Relaxed crystal structures

NbAs2 (C2/m), relaxed in r2SCAN:
{"group": "C2/m", "cell": {"a": 9.375, "b": 3.416, "c": 7.841, "beta": 119.47}, "sites": [["Nb", "4i", 0.1573, 0, 0.1966], ["As", "4i", 0.1406, 0, 0.5286], ["As", "4i", 0.4052, 0, 0.1051]]}

CaScPd2 (P4/mmm), relaxed in r2SCAN:
{"group": "P4/mmm", "cell": {"a": 3.358, "c": 7.001}, "sites": [["Ca", "1a", 0, 0, 0], ["Sc", "1b", 0, 0, 0.5], ["Pd", "2h", 0.5, 0.5, 0.2863]]}

CaScPd2 (Fm-3m), relaxed in r2SCAN:
{"group": "Fm-3m", "cell": {"a": 6.766}, "sites": [["Ca", "4a", 0, 0, 0], ["Sc", "4b", 0.5, 0.5, 0.5], ["Pd", "8c", 0.25, 0.25, 0.25]]}

CoAl2 (Fm-3m), relaxed in r2SCAN:
{"group": "Fm-3m", "cell": {"a": 5.614}, "sites": [["Co", "4a", 0, 0, 0], ["Al", "8c", 0.25, 0.25, 0.25]]}

NiZr2S4 (Cm), relaxed in r2SCAN:
{"group": "Cm", "cell": {"a": 13.239, "b": 3.687, "c": 6.316, "beta": 118.49}, "sites": [["Ni", "2a", 0, 0, 0], ["Zr", "2a", 0.1767, 0, 0.8499], ["Zr", "2a", 0.6725, 0, 0.3342], ["S", "2a", 0.0494, 0, 0.3883], ["S", "2a", 0.3019, 0, 0.3035], ["S", "2a", 0.5443, 0, 0.8753], ["S", "2a", 0.8029, 0, 0.807]]}

Y4Sb3Se (R-3m), relaxed in r2SCAN:
{"group": "R-3m", "cell": {"a": 4.324, "c": 42.101}, "sites": [["Y", "6c", 0, 0, 0.3726], ["Y", "6c", 0, 0, 0.124], ["Sb", "6c", 0, 0, 0.2526], ["Sb", "3b", 0, 0, 0.5], ["Se", "3a", 0, 0, 0]]}
